Relaxed structures from a DFT study of Ta substituting for Si at the Σ11 (113)[1-10] symmetric tilt grain boundary in fluorite CoSi2

They can include metastable forms and reference structures, such as a clean host or a free molecule. Learned potentials proposed many of the starting structures, and made any amorphous part.

A slab (60 Co, 119 Si and 1 Ta atoms, net moment 1.2 μB), relaxed in r2SCAN with the first 26 atoms held:
180
Lattice="9.3966 6.233 0 -5.638 6.233 0 0 0 36.9" pbc="T T F"
Si 1.898 6.158 16.86
Si 3.777 12.391 16.86
Si -1.894 6.297 16.988
Si 5.623 6.297 16.988
Co -0.006 2.196 17.152
Co 1.874 8.429 17.152
Si -3.769 4.502 17.34
Si 3.748 4.502 17.34
Si -0.004 4.662 17.339
Si 1.875 10.895 17.339
Co -3.834 6.801 18.39
Co 3.683 6.801 18.39
Co 0.057 6.857 18.439
Co 7.574 6.857 18.439
Si -1.757 2.994 18.504
Si 1.75 2.966 18.503
Si 0.123 9.226 18.504
Si 3.63 9.199 18.503
Si -3.775 4.689 19.567
Si 3.742 4.689 19.567
Si 0.009 4.753 19.599
Si 1.889 10.986 19.599
Si -1.894 6.41 19.857
Si 5.624 6.41 19.857
Si 0.006 0.122 19.954
Si 1.886 6.355 19.954
Si -0.057 3.293 6.499
Si 1.859 9.479 6.474
Co 7.652 5.512 6.746
Co 0.106 5.559 6.861
Si 1.761 1.75 7.247
Si 0.149 7.864 7.237
Si 7.599 7.853 7.17
Si 3.662 8.006 7.214
Ta 5.569 6.103 7.665
Si -1.74 6.117 7.973
Si -5.593 6.2 7.996
Si 1.98 6.201 7.991
Co -1.901 8.337 8.239
Co 5.652 8.425 8.309
Co -0.026 2.186 8.566
Co 1.918 8.433 8.615
Si -3.774 4.436 8.711
Si 3.718 4.356 8.676
Si 1.886 10.693 8.741
Si 0.032 4.436 8.793
Si -1.933 2.743 9.611
Si 1.92 2.722 9.606
Si -0.059 8.954 9.571
Si 3.841 8.977 9.634
Co -1.901 5.023 9.928
Co 5.603 5.025 9.852
Co 1.921 4.978 9.966
Co 3.759 11.244 9.962
Si -1.885 7.285 10.332
Si 5.624 7.27 10.302
Si -0.017 1.011 10.454
Si 1.892 7.209 10.46
Si 0.001 5.574 11.129
Si 7.48 5.569 11.122
Si -3.758 5.563 11.165
Si 3.787 5.568 11.169
Co 1.901 1.589 11.606
Co -0.028 7.827 11.592
Co 3.784 7.824 11.623
Co 7.47 7.813 11.605
Si 5.621 3.884 11.937
Si -1.897 3.871 11.96
Si 1.885 3.867 11.978
Si 3.767 10.11 11.975
Si -0.013 2.159 12.792
Si -1.879 8.396 12.826
Si 1.87 8.394 12.794
Si 5.635 8.397 12.835
Co -0.011 4.463 13.116
Co 1.868 10.699 13.117
Co 3.756 4.45 13.175
Co -3.759 4.453 13.178
Si -3.765 6.714 13.616
Si 0.002 6.715 13.607
Si 3.748 6.711 13.623
Si 7.517 6.713 13.618
Si -1.877 5.026 14.348
Si 1.864 5.026 14.338
Si 5.639 5.024 14.344
Si 3.744 11.26 14.338
Co -0.004 1.047 14.874
Co -1.878 7.262 14.882
Co 1.871 7.28 14.876
Co 5.636 7.26 14.886
Si 3.764 3.313 15.135
Si -0.011 3.355 15.061
Si 5.642 9.548 15.136
Si 1.868 9.589 15.062
Si 1.946 1.594 16.056
Si 3.824 7.828 16.057
Si 7.437 7.849 16.073
Si -0.082 7.85 16.075
Co -1.856 3.928 16.4
Co 1.845 3.879 16.38
Co 5.661 3.929 16.4
Co 3.724 10.113 16.38
Co 1.869 4.016 20.518
Co -1.876 4.079 20.499
Co 5.641 4.078 20.499
Co 3.748 10.249 20.518
Si 1.878 1.738 20.759
Si -0.006 8 20.758
Si 3.758 7.971 20.759
Si 7.511 8 20.757
Si -0.013 3.454 21.746
Si 3.764 3.459 21.745
Si 1.866 9.687 21.746
Si 5.643 9.693 21.745
Co -0.004 1.18 21.95
Co -1.882 7.415 21.931
Co 1.876 7.413 21.95
Co 5.636 7.415 21.93
Si -1.888 5.171 22.521
Si 1.877 5.164 22.509
Si 5.63 5.171 22.52
Si 3.756 11.397 22.509
Si -3.758 6.849 23.203
Si 3.76 6.849 23.203
Si -0.007 6.862 23.221
Si 7.511 6.862 23.221
Co -3.765 4.594 23.724
Co -0.001 4.602 23.704
Co 3.753 4.594 23.724
Co 1.878 10.835 23.704
Si -0.01 2.302 24.013
Si -1.891 8.522 24.03
Si 1.87 8.535 24.013
Si 5.626 8.521 24.03
Si -1.874 4.028 24.89
Si 1.869 4.01 24.887
Si 5.643 4.028 24.89
Si 3.748 10.243 24.887
Co 1.843 1.705 25.224
Co 3.723 7.938 25.225
Co 0.012 7.977 25.238
Co 7.529 7.976 25.238
Si -3.77 5.706 25.711
Si 0.033 5.729 25.675
Si 3.747 5.706 25.711
Si 7.55 5.729 25.675
Si -1.886 7.408 26.418
Si 5.631 7.408 26.418
Si -0.024 1.168 26.505
Si 1.856 7.401 26.505
Co 1.842 5.126 26.946
Co -1.815 5.178 26.904
Co 5.702 5.177 26.904
Co 3.721 11.359 26.947
Si 1.808 2.825 27.176
Si -1.876 2.876 27.232
Si 0.004 9.109 27.232
Si 3.688 9.058 27.176
Si -3.681 4.613 28.012
Si 3.836 4.613 28.012
Si -0.068 4.552 28.166
Si 1.812 10.784 28.168
Co -1.944 8.6 28.338
Co 5.573 8.6 28.337
Co -0.043 2.3 28.575
Co 1.837 8.532 28.576
Si 0.009 0.062 28.933
Si -1.863 6.332 28.938
Si 1.891 6.294 28.933
Si 5.656 6.331 28.938
Co 1.912 3.968 29.229
Co 3.792 10.2 29.23
Si 3.791 7.928 29.65
Si -0.124 8.049 29.57
Si 7.394 8.045 29.569
Si 1.91 1.696 29.65
Co -3.763 5.688 29.964
Co 3.756 5.688 29.964
Si 3.921 3.506 30.415
Si 5.803 9.739 30.415

A slab (60 Co, 119 Si and 1 Ta atoms, net moment 2.4 μB), relaxed in r2SCAN with the first 26 atoms held:
180
Lattice="9.3966 6.233 0 -5.638 6.233 0 0 0 36.9" pbc="T T F"
Si 1.898 6.158 16.86
Si 3.777 12.391 16.86
Si -1.894 6.297 16.988
Si 5.623 6.297 16.988
Co -0.006 2.196 17.152
Co 1.874 8.429 17.152
Si -3.769 4.502 17.34
Si 3.748 4.502 17.34
Si -0.004 4.662 17.339
Si 1.875 10.895 17.339
Co -3.834 6.801 18.39
Co 3.683 6.801 18.39
Co 0.057 6.857 18.439
Co 7.574 6.857 18.439
Si -1.757 2.994 18.504
Si 1.75 2.966 18.503
Si 0.123 9.226 18.504
Si 3.63 9.199 18.503
Si -3.775 4.689 19.567
Si 3.742 4.689 19.567
Si 0.009 4.753 19.599
Si 1.889 10.986 19.599
Si -1.894 6.41 19.857
Si 5.624 6.41 19.857
Si 0.006 0.122 19.954
Si 1.886 6.355 19.954
Si 1.866 9.336 6.267
Si -0.006 3.258 6.477
Co 7.548 5.615 6.608
Co 0.027 5.517 6.795
Si 1.755 1.697 7.232
Si 0.099 7.835 7.171
Si 7.606 7.889 7.211
Si 3.692 8.016 7.214
Si -1.781 6.119 7.948
Si 1.881 6.088 7.948
Si -5.554 6.216 7.913
Si 5.61 6.172 7.888
Co -1.915 8.348 8.234
Co 5.628 8.399 8.258
Co 1.898 8.316 8.487
Co -0.013 2.211 8.576
Si 3.712 4.383 8.643
Ta 1.888 10.677 8.606
Si -3.764 4.393 8.716
Si 0.021 4.45 8.767
Si -0.055 8.933 9.546
Si -1.943 2.711 9.596
Si 1.926 2.72 9.611
Si 3.79 8.958 9.616
Co -1.901 5.007 9.908
Co 5.556 5.021 9.886
Co 3.808 11.255 9.943
Co 1.896 4.981 9.975
Si -1.885 7.279 10.32
Si 5.618 7.281 10.319
Si 1.875 7.23 10.435
Si 0.002 1.012 10.455
Si -0.013 5.575 11.129
Si 7.488 5.574 11.114
Si -3.734 5.572 11.177
Si 3.741 5.57 11.187
Co 1.915 1.592 11.616
Co -0.035 7.827 11.589
Co 3.777 7.831 11.619
Co 7.476 7.82 11.604
Si 5.61 3.883 11.932
Si -1.9 3.874 11.954
Si 1.895 3.867 11.978
Si 3.769 10.122 11.956
Si -0.01 2.159 12.79
Si -1.872 8.398 12.833
Si 1.861 8.398 12.784
Si 5.634 8.396 12.835
Co -0.009 4.463 13.114
Co 1.865 10.703 13.108
Co -3.758 4.453 13.184
Co 3.756 4.451 13.191
Si -3.766 6.712 13.62
Si -0.001 6.719 13.605
Si 3.753 6.715 13.617
Si 7.515 6.717 13.615
Si -1.871 5.025 14.349
Si 1.859 5.029 14.34
Si 5.64 5.024 14.348
Si 3.741 11.258 14.338
Co -0.007 1.046 14.871
Co -1.881 7.26 14.885
Co 1.873 7.282 14.871
Co 5.639 7.261 14.889
Si 3.762 3.311 15.141
Si -0.011 3.354 15.061
Si 5.641 9.546 15.137
Si 1.869 9.591 15.057
Si 1.945 1.594 16.058
Si -0.079 7.85 16.068
Si 3.822 7.828 16.053
Si 7.437 7.849 16.075
Co -1.856 3.928 16.4
Co 1.844 3.881 16.381
Co 5.662 3.928 16.401
Co 3.724 10.113 16.381
Co 1.869 4.016 20.518
Co -1.876 4.078 20.499
Co 5.641 4.079 20.499
Co 3.748 10.249 20.518
Si 1.878 1.738 20.759
Si -0.006 8 20.757
Si 3.758 7.971 20.759
Si 7.511 8 20.758
Si -0.013 3.453 21.746
Si 3.764 3.459 21.745
Si 1.866 9.687 21.746
Si 5.643 9.693 21.745
Co -0.004 1.18 21.95
Co -1.882 7.415 21.93
Co 1.876 7.413 21.95
Co 5.636 7.415 21.93
Si -1.888 5.171 22.521
Si 1.877 5.164 22.51
Si 5.63 5.171 22.521
Si 3.756 11.397 22.509
Si -3.758 6.849 23.203
Si 3.76 6.849 23.203
Si -0.007 6.862 23.221
Si 7.511 6.862 23.221
Co -3.765 4.594 23.724
Co -0.001 4.602 23.704
Co 3.752 4.593 23.724
Co 1.878 10.835 23.704
Si -0.01 2.302 24.013
Si -1.891 8.521 24.03
Si 1.87 8.535 24.013
Si 5.626 8.521 24.03
Si -1.874 4.028 24.89
Si 1.869 4.01 24.887
Si 5.643 4.028 24.89
Si 3.748 10.243 24.887
Co 1.843 1.705 25.225
Co 3.723 7.938 25.225
Co 0.012 7.977 25.238
Co 7.529 7.976 25.239
Si -3.77 5.706 25.711
Si 0.033 5.729 25.675
Si 3.747 5.706 25.711
Si 7.55 5.729 25.676
Si -1.886 7.408 26.418
Si 5.631 7.408 26.418
Si -0.024 1.167 26.505
Si 1.855 7.401 26.505
Co 1.841 5.126 26.946
Co -1.815 5.177 26.904
Co 5.702 5.177 26.904
Co 3.721 11.359 26.947
Si 1.808 2.825 27.176
Si -1.876 2.876 27.232
Si 0.004 9.109 27.232
Si 3.688 9.058 27.176
Si -3.681 4.613 28.012
Si 3.836 4.613 28.012
Si -0.068 4.552 28.167
Si 1.812 10.784 28.167
Co -1.944 8.6 28.337
Co 5.573 8.6 28.338
Co -0.043 2.3 28.575
Co 1.837 8.533 28.575
Si 0.01 0.061 28.934
Si -1.862 6.332 28.938
Si 1.889 6.294 28.933
Si 5.655 6.331 28.938
Co 1.912 3.968 29.229
Co 3.792 10.201 29.23
Si -0.124 8.047 29.569
Si 7.393 8.047 29.57
Si 1.911 1.695 29.651
Si 3.79 7.928 29.65
Co -3.762 5.688 29.964
Co 3.756 5.688 29.964
Si 3.922 3.506 30.415
Si 5.802 9.739 30.415

A slab (60 Co, 119 Si and 1 Ta atoms, net moment 1.2 μB), relaxed in r2SCAN with the first 26 atoms held:
180
Lattice="9.3966 6.233 0 -5.638 6.233 0 0 0 36.9" pbc="T T F"
Si 1.898 6.158 16.86
Si 3.777 12.391 16.86
Si -1.894 6.297 16.988
Si 5.623 6.297 16.988
Co -0.006 2.196 17.152
Co 1.874 8.429 17.152
Si -3.769 4.502 17.34
Si 3.748 4.502 17.34
Si -0.004 4.662 17.339
Si 1.875 10.895 17.339
Co -3.834 6.801 18.39
Co 3.683 6.801 18.39
Co 0.057 6.857 18.439
Co 7.574 6.857 18.439
Si -1.757 2.994 18.504
Si 1.75 2.966 18.503
Si 0.123 9.226 18.504
Si 3.63 9.199 18.503
Si -3.775 4.689 19.567
Si 3.742 4.689 19.567
Si 0.009 4.753 19.599
Si 1.889 10.986 19.599
Si -1.894 6.41 19.857
Si 5.624 6.41 19.857
Si 0.006 0.122 19.954
Si 1.886 6.355 19.954
Si -0.217 3.523 6.473
Si 2.063 9.479 6.505
Co 7.663 5.546 6.811
Co -0.243 5.753 6.926
Si 0.206 8.044 7.112
Si 1.835 2.13 7.156
Si 7.537 7.865 7.213
Si 3.689 7.763 7.376
Si 5.761 6.169 7.862
Si -2.112 5.993 8.015
Si 1.736 6.226 7.967
Si 3.759 12.388 8.042
Co -1.846 8.272 8.11
Co 5.642 8.396 8.346
Co 0.026 2.17 8.41
Ta 3.75 4.507 8.365
Co 1.9 8.443 8.623
Si -3.808 4.402 8.726
Si -0.077 4.47 8.793
Si 1.916 10.691 8.777
Si -0.097 8.958 9.527
Si -1.892 2.722 9.597
Si 1.943 2.708 9.575
Si 3.817 8.963 9.652
Co 1.884 4.963 9.901
Co 5.589 4.993 9.867
Co -1.94 4.981 10.028
Co 3.775 11.25 10.006
Si -1.89 7.262 10.304
Si 0 1.047 10.402
Si 5.646 7.259 10.356
Si 1.887 7.202 10.46
Si 3.752 5.542 11.103
Si -0.017 5.564 11.141
Si 7.489 5.571 11.127
Si -3.776 5.572 11.216
Co 1.907 1.612 11.581
Co -0.035 7.836 11.562
Co 3.783 7.8 11.631
Co 7.507 7.814 11.604
Si 5.628 3.888 11.933
Si -1.894 3.847 12.007
Si 1.874 3.892 11.954
Si 3.767 10.089 11.995
Si 0.006 2.16 12.794
Si -1.88 8.398 12.812
Si 1.866 8.389 12.791
Si 5.645 8.39 12.832
Co -0.003 4.464 13.133
Co 3.756 4.459 13.149
Co 1.869 10.691 13.121
Co -3.765 4.446 13.205
Si -3.763 6.722 13.602
Si 0.001 6.72 13.594
Si 3.752 6.709 13.63
Si 7.52 6.71 13.613
Si 1.871 5.025 14.339
Si 5.639 5.019 14.34
Si 3.74 11.259 14.349
Si -1.875 5.029 14.357
Co 0 1.045 14.871
Co -1.876 7.27 14.873
Co 1.868 7.279 14.871
Co 5.638 7.255 14.886
Si 3.761 3.322 15.123
Si -0.009 3.351 15.067
Si 5.642 9.537 15.149
Si 1.866 9.585 15.064
Si 1.948 1.595 16.051
Si 3.823 7.826 16.056
Si 7.439 7.846 16.074
Si -0.083 7.852 16.073
Co -1.856 3.928 16.403
Co 1.847 3.878 16.381
Co 5.659 3.929 16.398
Co 3.724 10.111 16.384
Co 1.869 4.016 20.518
Co -1.876 4.079 20.5
Co 5.641 4.078 20.499
Co 3.748 10.249 20.518
Si 1.879 1.738 20.759
Si -0.006 7.999 20.758
Si 3.758 7.971 20.759
Si 7.511 8 20.757
Si -0.013 3.454 21.746
Si 3.764 3.46 21.745
Si 1.866 9.687 21.746
Si 5.644 9.693 21.745
Co -0.004 1.181 21.95
Co -1.882 7.415 21.93
Co 1.876 7.413 21.95
Co 5.636 7.415 21.931
Si -1.888 5.171 22.521
Si 1.877 5.164 22.509
Si 5.63 5.171 22.52
Si 3.756 11.397 22.509
Si -3.758 6.849 23.203
Si 3.76 6.849 23.203
Si -0.007 6.862 23.221
Si 7.511 6.862 23.221
Co -3.765 4.594 23.724
Co -0.001 4.602 23.704
Co 3.752 4.594 23.724
Co 1.878 10.835 23.704
Si -0.01 2.302 24.013
Si -1.891 8.522 24.03
Si 1.869 8.535 24.013
Si 5.626 8.522 24.029
Si -1.874 4.028 24.89
Si 1.869 4.01 24.887
Si 5.643 4.028 24.89
Si 3.748 10.243 24.887
Co 1.843 1.705 25.224
Co 3.723 7.938 25.224
Co 0.012 7.977 25.239
Co 7.529 7.976 25.238
Si -3.77 5.706 25.711
Si 0.033 5.729 25.675
Si 3.747 5.706 25.711
Si 7.55 5.729 25.675
Si -1.886 7.408 26.418
Si 5.631 7.408 26.418
Si -0.024 1.168 26.505
Si 1.855 7.401 26.505
Co 1.842 5.126 26.947
Co -1.815 5.178 26.904
Co 5.702 5.177 26.904
Co 3.721 11.359 26.946
Si 1.808 2.825 27.176
Si -1.876 2.876 27.232
Si 0.004 9.109 27.232
Si 3.688 9.058 27.176
Si -3.681 4.613 28.012
Si 3.836 4.613 28.012
Si -0.068 4.552 28.167
Si 1.812 10.785 28.167
Co -1.944 8.6 28.338
Co 5.573 8.6 28.337
Co -0.043 2.3 28.575
Co 1.837 8.533 28.575
Si 0.01 0.061 28.933
Si -1.862 6.332 28.938
Si 1.89 6.294 28.933
Si 5.656 6.332 28.938
Co 1.912 3.968 29.23
Co 3.792 10.201 29.229
Si -0.124 8.047 29.569
Si 7.393 8.047 29.569
Si 1.911 1.695 29.65
Si 3.791 7.928 29.65
Co -3.762 5.688 29.964
Co 3.756 5.688 29.964
Si 3.923 3.506 30.415
Si 5.802 9.739 30.415

A slab (60 Co, 119 Si and 1 Ta atoms, net moment 2 μB), relaxed in r2SCAN with the first 26 atoms held:
180
Lattice="9.3966 6.233 0 -5.638 6.233 0 0 0 36.9" pbc="T T F"
Si 1.898 6.158 16.86
Si 3.777 12.391 16.86
Si -1.894 6.297 16.988
Si 5.623 6.297 16.988
Co -0.006 2.196 17.152
Co 1.874 8.429 17.152
Si -3.769 4.502 17.34
Si 3.748 4.502 17.34
Si -0.004 4.662 17.339
Si 1.875 10.895 17.339
Co -3.834 6.801 18.39
Co 3.683 6.801 18.39
Co 0.057 6.857 18.439
Co 7.574 6.857 18.439
Si -1.757 2.994 18.504
Si 1.75 2.966 18.503
Si 0.123 9.226 18.504
Si 3.63 9.199 18.503
Si -3.775 4.689 19.567
Si 3.742 4.689 19.567
Si 0.009 4.753 19.599
Si 1.889 10.986 19.599
Si -1.894 6.41 19.857
Si 5.624 6.41 19.857
Si 0.006 0.122 19.954
Si 1.886 6.355 19.954
Si -0.047 3.316 6.476
Co 0.008 5.538 6.869
Co 7.579 5.69 6.853
Si 1.811 1.884 7.224
Si 3.753 7.519 7.191
Si 7.617 7.97 7.222
Si 0.014 7.773 7.325
Ta 3.725 10.063 7.363
Si 0.158 0.106 7.762
Si 1.838 6.141 8.003
Si -1.804 6.151 8.002
Si 5.651 6.168 7.96
Co -1.899 8.404 8.307
Co 1.918 8.414 8.342
Co 5.641 8.434 8.292
Co 0.012 2.193 8.584
Si -3.586 4.475 8.631
Si 0.011 4.426 8.822
Si 3.732 4.363 8.809
Si 1.711 10.668 8.753
Si -1.917 2.73 9.626
Si -0.006 8.944 9.571
Si 1.905 2.742 9.66
Si 3.785 8.894 9.66
Co 3.773 11.214 9.789
Co 5.581 5.01 9.932
Co -1.906 5.022 9.977
Co 1.913 5.027 9.972
Si -1.88 7.294 10.368
Si 1.869 7.284 10.374
Si 5.645 7.28 10.351
Si -0.001 0.991 10.453
Si -3.796 5.563 11.148
Si -0.003 5.59 11.146
Si 7.528 5.561 11.097
Si 3.758 5.58 11.204
Co 1.893 1.577 11.633
Co 0 7.846 11.584
Co 3.76 7.847 11.595
Co 7.494 7.801 11.613
Si 3.761 10.144 11.918
Si -1.89 3.86 11.979
Si 1.892 3.872 11.982
Si 5.615 3.89 11.967
Si -0.009 2.158 12.8
Si -1.87 8.394 12.826
Si 1.873 8.4 12.8
Si 5.632 8.387 12.822
Co -0.002 4.463 13.124
Co 1.881 10.711 13.099
Co -3.774 4.451 13.158
Co 3.753 4.452 13.193
Si -3.762 6.708 13.629
Si 0.007 6.722 13.598
Si 3.749 6.722 13.604
Si 7.514 6.718 13.627
Si -1.881 5.024 14.339
Si 1.866 5.033 14.35
Si 5.646 5.028 14.342
Si 3.744 11.259 14.338
Co -0.005 1.044 14.878
Co -1.872 7.257 14.884
Co 1.877 7.284 14.876
Co 5.63 7.265 14.885
Si 3.762 3.308 15.141
Si -0.011 3.353 15.067
Si 1.874 9.594 15.052
Si 5.636 9.551 15.127
Si 1.95 1.595 16.058
Si 3.824 7.83 16.062
Si -0.08 7.851 16.077
Si 7.432 7.85 16.078
Co -1.858 3.93 16.395
Co 1.846 3.878 16.386
Co 5.663 3.93 16.397
Co 3.724 10.114 16.381
Co 1.869 4.016 20.518
Co -1.876 4.078 20.498
Co 5.641 4.079 20.499
Co 3.748 10.248 20.517
Si 1.879 1.738 20.759
Si -0.006 8 20.758
Si 3.758 7.97 20.759
Si 7.511 8 20.758
Si -0.013 3.453 21.745
Si 3.764 3.459 21.744
Si 1.866 9.686 21.746
Si 5.643 9.692 21.744
Co -0.004 1.18 21.95
Co -1.882 7.414 21.931
Co 1.875 7.413 21.95
Co 5.636 7.415 21.93
Si -1.888 5.17 22.521
Si 1.877 5.164 22.509
Si 5.629 5.171 22.52
Si 3.756 11.396 22.509
Si -3.758 6.848 23.203
Si 3.76 6.848 23.203
Si -0.007 6.861 23.221
Si 7.511 6.861 23.221
Co -3.765 4.593 23.724
Co -0.001 4.601 23.704
Co 3.752 4.593 23.724
Co 1.878 10.835 23.704
Si -0.01 2.301 24.013
Si -1.891 8.521 24.03
Si 1.869 8.535 24.013
Si 5.626 8.521 24.03
Si -1.874 4.027 24.89
Si 1.869 4.009 24.887
Si 5.643 4.028 24.89
Si 3.748 10.242 24.887
Co 1.843 1.705 25.224
Co 3.723 7.938 25.224
Co 0.012 7.976 25.238
Co 7.529 7.976 25.238
Si -3.77 5.705 25.711
Si 0.033 5.728 25.675
Si 3.747 5.705 25.711
Si 7.55 5.728 25.675
Si -1.886 7.408 26.418
Si 5.631 7.408 26.418
Si -0.024 1.167 26.505
Si 1.855 7.4 26.505
Co 1.841 5.126 26.946
Co -1.815 5.177 26.903
Co 5.702 5.177 26.904
Co 3.721 11.358 26.946
Si 1.808 2.824 27.175
Si -1.876 2.875 27.232
Si 0.003 9.108 27.232
Si 3.687 9.057 27.175
Si -3.681 4.613 28.012
Si 3.836 4.613 28.012
Si -0.068 4.551 28.166
Si 1.812 10.783 28.166
Co -1.945 8.599 28.337
Co 5.573 8.6 28.337
Co -0.043 2.299 28.574
Co 1.836 8.532 28.575
Si 0.01 0.06 28.934
Si -1.862 6.331 28.938
Si 1.889 6.294 28.933
Si 5.655 6.332 28.938
Co 1.912 3.967 29.229
Co 3.791 10.201 29.23
Si 1.911 1.695 29.65
Si 3.79 7.928 29.65
Si -0.124 8.047 29.569
Si 7.393 8.046 29.57
Co -3.761 5.688 29.965
Co 3.755 5.688 29.963
Si 3.922 3.505 30.415
Si 5.801 9.738 30.415

A slab (60 Co and 120 Si atoms, net moment 1.2 μB), relaxed in r2SCAN with the first 26 atoms held:
180
Lattice="9.3966 6.233 0 -5.638 6.233 0 0 0 36.9" pbc="T T F"
Si 1.898 6.158 16.86
Si 3.777 12.391 16.86
Si -1.894 6.297 16.988
Si 5.623 6.297 16.988
Co -0.006 2.196 17.152
Co 1.874 8.429 17.152
Si -3.769 4.502 17.34
Si 3.748 4.502 17.34
Si -0.004 4.662 17.339
Si 1.875 10.895 17.339
Co -3.834 6.801 18.39
Co 3.683 6.801 18.39
Co 0.057 6.857 18.439
Co 7.574 6.857 18.439
Si -1.757 2.994 18.504
Si 1.75 2.966 18.503
Si 0.123 9.226 18.504
Si 3.63 9.199 18.503
Si -3.775 4.689 19.567
Si 3.742 4.689 19.567
Si 0.009 4.753 19.599
Si 1.889 10.986 19.599
Si -1.894 6.41 19.857
Si 5.624 6.41 19.857
Si 0.006 0.122 19.954
Si 1.886 6.355 19.954
Si -0.07 3.223 6.479
Co -0.037 5.472 6.866
Co 7.822 5.335 6.982
Si 3.79 7.292 7.075
Si 3.67 9.674 7.065
Si 7.61 7.77 7.222
Si 1.79 1.739 7.291
Si 0.015 7.73 7.305
Si 1.824 6.097 7.949
Si 5.806 6.154 7.903
Si -1.852 6.11 7.991
Si -5.484 6.18 8.038
Co 5.516 8.495 8.188
Co -1.892 8.37 8.314
Co 1.994 8.419 8.256
Co -0.031 2.149 8.575
Si 3.74 4.338 8.792
Si -0.015 4.389 8.813
Si -3.752 4.462 8.763
Si 1.882 10.613 8.906
Si 0.023 8.945 9.526
Si -1.973 2.725 9.568
Si 1.888 2.724 9.643
Si 3.776 8.969 9.654
Co 1.906 5.016 9.942
Co 5.604 5.015 9.888
Co -1.91 4.999 9.971
Co 3.783 11.227 10.024
Si 1.89 7.282 10.322
Si 5.617 7.288 10.294
Si -1.886 7.277 10.365
Si -0.005 1.006 10.49
Si 0 5.586 11.129
Si -3.746 5.579 11.219
Si 3.763 5.559 11.173
Si 7.491 5.586 11.156
Co 0.016 7.846 11.546
Co 1.901 1.597 11.642
Co 3.759 7.813 11.577
Co 7.457 7.83 11.584
Si 5.624 3.888 11.941
Si -1.899 3.87 11.984
Si 1.892 3.881 11.969
Si 3.766 10.096 12.009
Si -0.024 2.165 12.795
Si -1.852 8.393 12.813
Si 1.877 8.393 12.786
Si 5.616 8.387 12.824
Co -0.001 4.47 13.116
Co 1.865 10.699 13.126
Co -3.765 4.443 13.202
Co 3.762 4.449 13.174
Si -3.762 6.713 13.634
Si 0.009 6.729 13.582
Si 3.75 6.715 13.602
Si 7.506 6.722 13.611
Si 1.871 5.028 14.339
Si 5.638 5.026 14.348
Si -1.872 5.028 14.351
Si 3.737 11.261 14.354
Co -0.014 1.049 14.872
Co -1.869 7.262 14.879
Co 1.877 7.28 14.87
Co 5.63 7.261 14.884
Si 3.763 3.312 15.133
Si -0.011 3.357 15.062
Si 5.639 9.541 15.146
Si 1.869 9.585 15.064
Si 1.949 1.597 16.05
Si -0.075 7.85 16.069
Si 3.822 7.826 16.058
Si 7.432 7.849 16.077
Co -1.855 3.928 16.401
Co 1.846 3.879 16.381
Co 5.661 3.93 16.401
Co 3.724 10.111 16.387
Co 1.869 4.016 20.518
Co -1.876 4.078 20.499
Co 5.641 4.079 20.499
Co 3.748 10.249 20.518
Si 1.878 1.738 20.759
Si -0.006 8 20.758
Si 3.758 7.971 20.759
Si 7.512 7.999 20.758
Si -0.013 3.453 21.746
Si 3.764 3.459 21.744
Si 1.866 9.686 21.746
Si 5.643 9.692 21.745
Co -0.004 1.18 21.95
Co -1.882 7.415 21.931
Co 1.876 7.413 21.95
Co 5.636 7.415 21.93
Si -1.887 5.171 22.521
Si 1.877 5.164 22.509
Si 5.63 5.171 22.52
Si 3.756 11.396 22.509
Si -3.757 6.848 23.204
Si 3.76 6.848 23.203
Si -0.007 6.861 23.221
Si 7.511 6.861 23.221
Co -3.765 4.593 23.724
Co -0.001 4.601 23.704
Co 3.752 4.593 23.724
Co 1.878 10.835 23.704
Si -0.01 2.301 24.013
Si -1.891 8.521 24.03
Si 1.87 8.535 24.013
Si 5.626 8.521 24.03
Si -1.874 4.027 24.89
Si 1.869 4.009 24.887
Si 5.643 4.027 24.89
Si 3.748 10.242 24.887
Co 1.844 1.705 25.225
Co 3.723 7.937 25.224
Co 0.012 7.976 25.238
Co 7.529 7.976 25.238
Si -3.77 5.705 25.711
Si 0.033 5.728 25.675
Si 3.747 5.705 25.711
Si 7.55 5.728 25.675
Si -1.886 7.407 26.418
Si 5.631 7.407 26.418
Si -0.024 1.167 26.505
Si 1.856 7.4 26.505
Co 1.842 5.125 26.946
Co -1.815 5.177 26.904
Co 5.702 5.177 26.904
Co 3.721 11.358 26.947
Si 1.808 2.824 27.176
Si -1.876 2.875 27.232
Si 0.004 9.108 27.232
Si 3.688 9.057 27.175
Si -3.681 4.613 28.012
Si 3.836 4.612 28.012
Si -0.068 4.551 28.167
Si 1.812 10.784 28.167
Co -1.944 8.599 28.338
Co 5.573 8.599 28.337
Co -0.043 2.299 28.575
Co 1.837 8.532 28.575
Si 0.01 0.061 28.933
Si -1.862 6.331 28.938
Si 1.89 6.294 28.933
Si 5.655 6.331 28.938
Co 1.913 3.967 29.229
Co 3.792 10.2 29.229
Si 1.911 1.694 29.65
Si -0.124 8.046 29.569
Si 7.393 8.046 29.569
Si 3.791 7.928 29.65
Co -3.762 5.687 29.964
Co 3.756 5.687 29.964
Si 3.923 3.505 30.415
Si 5.802 9.738 30.415
